Relaxed structures from a DFT study of the etch step (*Ge)(*Si)SiF2 + HF(g) → (*Ge)SiF3 + *SiH (HF breaking the Si-Si back bond; once the site has reacted with 1 F2; Ge in place of one of the site's Si neighbours) on Si(100)-(2×1), with one F on each dimer atom

They can include metastable forms, forms that only their symmetry keeps from distorting, and reference structures, such as a clean host or a free molecule. Many lattices were held, and may come from another functional. Learned potentials proposed many of the starting structures, and made any amorphous part.

A slab (11 F, 1 Ge, 17 H and 55 Si atoms), relaxed in r2SCAN+rVV10 with the first 32 atoms held:
84
Lattice="10.8715 0 0 0 10.8715 0 0 0 25" pbc="T T F"
H 0.806 0.806 6.004
H 6.24 0.804 6
H 1.912 1.912 6.004
H 7.35 1.914 6
H 3.523 3.523 6.004
H 8.957 3.522 6
H 4.63 4.63 6.004
H 10.068 4.632 6
H 0.804 6.24 6
H 6.241 6.241 6.004
H 1.914 7.35 6
H 7.348 7.348 6.004
H 3.522 8.957 6
H 8.959 8.959 6.004
H 4.632 10.068 6
H 10.066 10.066 6.004
Si 0 0 6.927
Si 5.436 0 6.927
Si 2.718 2.718 6.927
Si 8.154 2.718 6.927
Si 0 5.436 6.927
Si 5.436 5.436 6.927
Si 2.718 8.154 6.927
Si 8.154 8.154 6.927
Si 4.077 1.359 8.286
Si 9.513 1.359 8.286
Si 1.359 4.077 8.286
Si 6.795 4.077 8.286
Si 4.077 6.795 8.286
Si 9.513 6.795 8.286
Si 1.359 9.513 8.286
Si 6.795 9.513 8.286
Si 8.139 0.016 9.644
Si 5.461 2.696 9.64
Si 10.866 2.731 9.639
Si 8.156 5.424 9.641
Si 2.696 5.459 9.643
Si 0.022 8.136 9.645
Si 5.419 8.16 9.638
Si 2.73 10.864 9.638
Si 4.079 4.077 10.921
Si 9.519 9.514 10.939
Si 1.372 1.37 10.956
Si 9.517 4.082 11.027
Si 6.769 6.779 10.959
Si 4.073 9.51 11.028
Si 6.799 1.357 11.067
Si 1.364 6.802 11.074
Si 0.013 0.002 12.276
Si 2.762 2.728 12.275
Si 5.393 5.412 12.301
Si 8.146 8.149 12.253
Si 8.184 2.729 12.426
Si 10.846 5.437 12.426
Si 2.729 8.187 12.447
Si 5.428 10.841 12.425
Si 9.558 1.304 13.726
Si 4.014 1.357 13.703
Si 6.785 4.139 13.702
Si 4.143 6.797 13.743
Si 9.466 6.863 13.712
Si 6.859 9.47 13.715
Ge 1.398 4.012 13.755
Si 1.308 9.566 13.754
Si 7.688 5.937 14.926
Si 5.992 7.659 14.917
Si 10.352 8.672 14.925
Si 8.658 10.37 14.92
Si 2.21 0.496 14.961
Si 0.476 2.175 14.963
Si 5.522 2.625 14.966
Si 2.562 5.647 15.04
F 1.329 6.635 15.305
F 6.568 1.583 15.587
F 4.817 3.319 16.208
F 3.075 8.342 16.258
F 8.056 5.538 16.435
F 2.632 0.212 16.48
F 0.093 2.567 16.469
F 3.062 5.23 16.48
F 5.636 8.053 16.459
F 10.61 8.377 16.477
F 8.344 10.661 16.463
H 3.901 8.395 16.691

A slab (11 F, 1 Ge, 17 H and 55 Si atoms), relaxed in r2SCAN+rVV10 with the first 32 atoms held:
84
Lattice="10.8715 0 0 0 10.8715 0 0 0 25" pbc="T T F"
H 0.806 0.806 6.004
H 6.24 0.804 6
H 1.912 1.912 6.004
H 7.35 1.914 6
H 3.523 3.523 6.004
H 8.957 3.522 6
H 4.63 4.63 6.004
H 10.068 4.632 6
H 0.804 6.24 6
H 6.241 6.241 6.004
H 1.914 7.35 6
H 7.348 7.348 6.004
H 3.522 8.957 6
H 8.959 8.959 6.004
H 4.632 10.068 6
H 10.066 10.066 6.004
Si 0 0 6.927
Si 5.436 0 6.927
Si 2.718 2.718 6.927
Si 8.154 2.718 6.927
Si 0 5.436 6.927
Si 5.436 5.436 6.927
Si 2.718 8.154 6.927
Si 8.154 8.154 6.927
Si 4.077 1.359 8.286
Si 9.513 1.359 8.286
Si 1.359 4.077 8.286
Si 6.795 4.077 8.286
Si 4.077 6.795 8.286
Si 9.513 6.795 8.286
Si 1.359 9.513 8.286
Si 6.795 9.513 8.286
Si 8.135 0.018 9.642
Si 0 2.73 9.646
Si 5.452 2.694 9.641
Si 8.174 5.416 9.62
Si 2.695 5.453 9.643
Si 0.02 8.13 9.642
Si 5.416 8.169 9.635
Si 2.724 0.005 9.663
Si 4.092 4.092 10.93
Si 6.824 6.806 10.908
Si 9.527 9.522 10.928
Si 1.391 1.418 11.005
Si 9.5 4.064 11.023
Si 4.055 9.492 11.049
Si 6.781 1.347 11.065
Si 1.342 6.774 11.071
Si 5.484 5.433 12.218
Si 0.018 0 12.267
Si 8.153 8.17 12.253
Si 8.168 2.709 12.424
Si 2.782 2.801 12.361
Si 10.799 5.431 12.43
Si 5.408 10.842 12.434
Si 2.707 8.127 12.452
Si 9.5 1.238 13.71
Si 4.014 1.362 13.74
Si 6.786 4.141 13.684
Si 4.2 6.743 13.651
Si 9.428 6.852 13.726
Si 6.812 9.437 13.717
Si 1.29 9.527 13.731
Ge 1.276 4.005 13.82
H 3.549 5.659 14.429
Si 2.194 0.444 14.941
Si 0.408 2.071 14.942
Si 7.642 5.936 14.946
Si 5.93 7.64 14.933
Si 10.329 8.659 14.926
Si 8.6 10.33 14.922
Si 5.446 2.73 14.986
F 1.855 6.836 15.632
F 6.441 1.788 15.807
Si 1.46 5.305 15.804
F 4.621 3.585 16.046
F 10.818 5.346 16.267
F 2.597 0.08 16.448
F 5.511 8.034 16.428
F 0.074 2.448 16.467
F 7.982 5.531 16.455
F 10.629 8.35 16.468
F 8.289 10.672 16.453
F 2.326 4.724 16.975

A slab (11 F, 1 Ge, 17 H and 55 Si atoms), relaxed in r2SCAN+rVV10 with the first 32 atoms held:
84
Lattice="10.8715 0 0 0 10.8715 0 0 0 25" pbc="T T F"
H 0.806 0.806 6.004
H 6.24 0.804 6
H 1.912 1.912 6.004
H 7.35 1.914 6
H 3.523 3.523 6.004
H 8.958 3.522 6
H 4.63 4.63 6.004
H 10.068 4.632 6
H 0.804 6.24 6
H 6.241 6.241 6.004
H 7.348 7.348 6.004
H 1.914 7.35 6
H 3.522 8.958 6
H 8.959 8.959 6.004
H 4.632 10.068 6
H 10.066 10.066 6.004
Si 0 0 6.927
Si 5.436 0 6.927
Si 2.718 2.718 6.927
Si 8.154 2.718 6.927
Si 0 5.436 6.927
Si 5.436 5.436 6.927
Si 2.718 8.154 6.927
Si 8.154 8.154 6.927
Si 4.077 1.359 8.286
Si 9.513 1.359 8.286
Si 1.359 4.077 8.286
Si 6.795 4.077 8.286
Si 4.077 6.795 8.286
Si 9.513 6.795 8.286
Si 1.359 9.513 8.286
Si 6.795 9.513 8.286
Si 8.135 0.018 9.642
Si 0 2.73 9.646
Si 5.452 2.694 9.641
Si 8.174 5.416 9.62
Si 2.695 5.453 9.643
Si 0.02 8.13 9.642
Si 5.417 8.17 9.635
Si 2.725 0.005 9.663
Si 4.092 4.092 10.93
Si 6.824 6.806 10.908
Si 9.528 9.523 10.929
Si 1.391 1.419 11.006
Si 9.5 4.064 11.023
Si 4.055 9.491 11.049
Si 6.781 1.347 11.065
Si 1.342 6.774 11.072
Si 5.484 5.433 12.219
Si 0.018 0.001 12.267
Si 8.154 8.169 12.253
Si 8.168 2.709 12.424
Si 2.782 2.8 12.362
Si 10.798 5.43 12.43
Si 5.407 10.841 12.434
Si 2.707 8.127 12.453
Si 9.499 1.238 13.71
Si 4.014 1.361 13.741
Si 6.786 4.141 13.684
Si 4.2 6.743 13.652
Si 9.429 6.853 13.728
Si 6.812 9.437 13.716
Si 1.29 9.528 13.732
Ge 1.274 4.003 13.82
H 3.55 5.662 14.436
Si 2.194 0.444 14.941
Si 0.407 2.071 14.944
Si 7.642 5.936 14.946
Si 5.929 7.64 14.931
Si 10.328 8.661 14.928
Si 8.6 10.331 14.921
Si 5.443 2.733 14.985
F 1.838 6.843 15.612
F 6.434 1.795 15.816
Si 1.459 5.31 15.799
F 4.613 3.593 16.036
F 10.819 5.341 16.272
F 2.598 0.08 16.449
F 5.508 8.037 16.425
F 0.072 2.449 16.468
F 7.983 5.529 16.455
F 10.626 8.356 16.471
F 8.287 10.675 16.451
F 2.337 4.745 16.968
